Relaxed surfaces of SbAu3S3 (R3c)

Miller indices refer to the conventional cell with roughly a = 10.8 Å, c = 8.6 Å. A slab's termination, or an adsorbate's site, needn't be the most stable one. Unless it was free, the lattice is the bulk crystal's, which may come from another functional.

A (10-11) slab (12 Au, 12 S and 4 Sb atoms), relaxed in r2SCAN with the first 13 atoms held:
28
Lattice="7.0368 0 0 -1.4826 6.8788 0 0 0 28.6493" pbc="T T F"
S 0.935 1.368 11.565
S 5.913 4.523 12.591
Au 0.957 5.536 12.733
S 2.971 6.689 12.75
Au 0.367 1.81 13.769
Au 3.885 1.816 13.764
Sb 4.632 5.736 14.404
S 3.176 3.724 14.88
S -0.343 2.375 15.905
Au 0.209 4.623 16.048
S 0.912 6.835 16.065
Au 3.728 3.261 17.084
Au 2.992 6.702 17.079
S 5.22 0.92 7.963
Au 3.561 2.331 8.708
Au 2.917 5.785 8.711
S 1.821 3.802 9.136
Au 6.498 1.164 9.839
Au 4.734 5.286 10.683
Sb 2.359 3.392 11.534
Sb 1.016 1.28 17.835
S 4.935 6.454 18.286
S 4.425 2.611 19.198
Au -0.585 3.736 19.214
S 1.432 4.879 19.287
Au 2.34 0.004 20.288
Sb 3.012 3.763 20.924
S 1.718 1.844 21.516

A (10-11) slab (12 Au, 12 S and 4 Sb atoms), relaxed in r2SCAN with the first 10 atoms held:
28
Lattice="7.0368 0 0 -1.4826 6.8788 0 0 0 26.513" pbc="T T F"
Au 5.957 1.659 11.628
Au 5.21 5.097 11.633
Sb 2.596 3.215 12.267
S 0.935 1.368 12.744
S 5.913 4.523 13.769
Au 0.957 5.536 13.912
S 2.971 6.689 13.929
Au 0.367 1.81 14.948
Au 3.885 1.816 14.943
Sb 4.632 5.736 15.582
S 0.331 6.685 7.12
S 5.917 1.862 7.167
Au 3.789 0.945 7.302
Au 5.276 3.767 8.295
Au 2.551 2.993 8.573
Sb 0.497 0.815 8.855
S 4.592 5.638 9.448
S 1.261 4.049 10.281
Au 1.707 6.288 10.627
S 3.84 1.628 10.774
S 3.197 3.74 16.14
S 0.176 2.368 17.262
Au 4.997 2.898 17.311
Au 0.666 4.633 17.406
S 1.191 6.864 17.465
Au 3.26 6.777 18.478
Sb 1.283 1.133 19.194
S 5.175 6.407 19.698

A (12-32) slab (24 Au, 24 S and 8 Sb atoms), relaxed in r2SCAN with the first 25 atoms held:
56
Lattice="8.8412 0 0 -2.36 12.8002 0 0 0 25.2779" pbc="T T F"
Au 2.818 10.499 10.514
Au 2.847 1.946 10.606
Sb 0.892 5.156 10.615
Au 6.088 8.353 10.602
Sb -0.288 11.556 10.615
Au 6.213 3.215 11.043
S 3.993 7.438 10.989
S 6.072 11.915 10.955
S 5.01 1.233 11.057
S 7.252 5.29 11.091
Au 0.613 8.151 11.929
Au 8.419 0.872 12.467
S 2.813 10.829 12.811
S 3.83 4.399 13.016
Au 7.239 5.815 13.349
Au 1.667 3.669 13.438
Au 4.908 10.062 13.442
Sb 5.312 0.472 13.451
Sb 4.132 6.872 13.451
S -0.428 2.755 13.825
S 1.652 7.232 13.79
S 2.832 0.606 13.926
S 7.07 9.35 13.893
Au -0.567 11.332 13.879
Au 5.033 3.468 14.765
S 5.314 7.347 7.015
S 6.12 0.966 7.365
Au 7.377 6.599 7.693
Au 4.046 0.054 7.768
S -0.364 11.829 8.031
S 3.921 3.806 8.096
S 0.63 5.761 8.167
Sb 5.352 9.401 8.164
Sb 6.208 3.294 8.269
Au 1.842 7.719 8.266
S 2.908 9.767 8.288
Au 1.159 1.161 8.448
Au 7.374 0.023 9.087
Au 3.927 5.592 9.565
S 0.673 2.714 10.133
S -0.564 9.073 10.176
Au 1.544 9.016 15.32
S -1.076 6.338 15.591
Au 2.668 2.156 15.727
S 5.809 12.298 16.226
Sb 8.482 1.943 16.283
Au 0.88 5.249 16.335
Sb 6.983 8.652 16.347
Au 3.519 11.622 16.425
S 4.639 8.092 16.564
S 6.021 2.377 16.699
Au 6.704 4.604 16.655
Au 3.942 5.866 16.703
Au -0.757 11.563 16.673
S 1.439 10.675 16.945
S 2.602 4.001 17.233
